Relaxed structures from a DFT study of the recoil ejection of Cl from the surface of chlorinated monoclinic HfO2(-111), with 2.3 terminal Cl and 6.9 bridging Cl per nm²

They can include metastable forms, forms that only their symmetry keeps from distorting, and reference structures, such as a clean host or a free molecule. Many lattices were held, and may come from another functional. Learned potentials proposed many of the starting structures, and made any amorphous part.

A slab (24 Cl, 36 Hf and 60 O atoms), relaxed in r2SCAN with the first 42 atoms held:
120
Lattice="11.8704 0 0 -4.9449 11.0328 0 0 0 25.3" pbc="T T F"
Cl 4.511 2.11 2
Cl -1.092 5.788 2.001
Cl 5.172 9.465 2
Cl -0.351 2.509 2.469
Cl 5.913 6.187 2.468
Cl 0.31 9.863 2.469
Cl 7.944 3.608 2.684
Cl 2.34 7.286 2.684
Cl -3.265 10.963 2.684
Cl 7.888 0.628 2.99
Cl 2.283 4.305 2.99
Cl -3.322 7.982 2.99
O 10.39 0.469 4.192
Hf 9.594 2.335 4.177
O 4.785 4.146 4.191
Hf 3.989 6.012 4.177
O -0.821 7.824 4.192
Hf -1.616 9.69 4.177
Hf 3.752 2.41 4.281
Hf -1.853 6.087 4.281
Hf 4.412 9.765 4.281
O 4.139 0.48 4.472
O -1.466 4.158 4.473
O 4.799 7.835 4.473
Hf 6.124 0.074 4.667
Hf 0.519 3.752 4.666
Hf 6.784 7.429 4.666
O 1.78 2.051 4.759
O 8.045 5.729 4.76
O 2.44 9.406 4.759
Hf 0.452 0.42 4.874
Hf 6.717 4.098 4.874
Hf 1.112 7.775 4.874
O 5.896 2.092 5.122
O 0.29 5.77 5.121
O 6.556 9.447 5.121
O -0.585 2.196 5.509
O 5.681 5.873 5.509
O 0.076 9.551 5.509
O 8.383 2.891 5.671
O 2.777 6.569 5.671
O -2.828 10.246 5.671
O 3.759 2.913 6.388
O -1.846 6.59 6.388
O 4.419 10.268 6.388
O 6.62 0.189 6.746
O 1.015 3.867 6.746
O 7.28 7.544 6.746
O 0.235 0.289 6.978
O 6.5 3.966 6.978
O 0.895 7.644 6.978
Hf 5.435 2.033 7.279
Hf -0.17 5.71 7.279
Hf 6.095 9.388 7.279
O 4.194 0.408 7.462
O -1.411 4.086 7.462
O 4.854 7.763 7.463
Hf -0.275 2.315 7.616
Hf 5.991 5.993 7.616
Hf 0.386 9.67 7.616
Hf 8.531 3.473 7.663
Hf 2.926 7.151 7.663
Hf -2.679 10.828 7.663
O 9.67 1.691 7.818
O 4.065 5.369 7.818
O -1.54 9.046 7.818
Hf 8.434 0.059 7.979
Hf 2.829 3.737 7.979
Hf -2.776 7.414 7.979
O 1.752 1.819 8.292
O 8.017 5.497 8.292
O 2.412 9.174 8.292
O 7.238 1.907 8.51
O 1.633 5.585 8.51
O -3.972 9.262 8.51
O 4.501 2.855 8.872
O -1.104 6.532 8.873
O 5.162 10.21 8.872
O -0.135 2.877 9.638
O 6.131 6.555 9.638
O 0.526 10.232 9.638
O 8.834 3.579 9.743
O 3.228 7.256 9.743
O -2.377 10.934 9.743
O 7.974 0.001 10.138
O 2.368 3.678 10.138
O -3.237 7.356 10.138
Hf 1.543 1.674 10.4
Hf 7.808 5.352 10.4
Hf 2.203 9.029 10.4
O 0.206 0.057 10.519
O 6.471 3.735 10.519
O 0.866 7.412 10.519
Hf 7.728 2.024 10.56
Hf 2.123 5.701 10.559
Hf -3.482 9.379 10.56
O 9.703 1.619 10.821
O 4.098 5.297 10.821
O -1.507 8.975 10.821
Hf 4.493 3.368 10.985
Hf -1.113 7.045 10.985
Hf 5.153 10.723 10.985
O 3.465 1.625 11.084
Hf -1.364 3.437 11.123
O -2.141 5.302 11.085
Hf 4.901 7.115 11.123
O 4.125 8.98 11.084
Hf -0.704 10.792 11.123
Cl 5.98 1.467 12.243
Cl 0.375 5.144 12.243
Cl 6.64 8.822 12.243
Cl 0.315 2.178 12.59
Cl 6.58 5.856 12.59
Cl 0.975 9.534 12.59
Cl 8.6 3.263 12.808
Cl 2.995 6.941 12.807
Cl -2.61 10.618 12.807
Cl 3.791 3.652 13.28
Cl -1.811 7.33 13.281
Cl 4.452 11.007 13.28
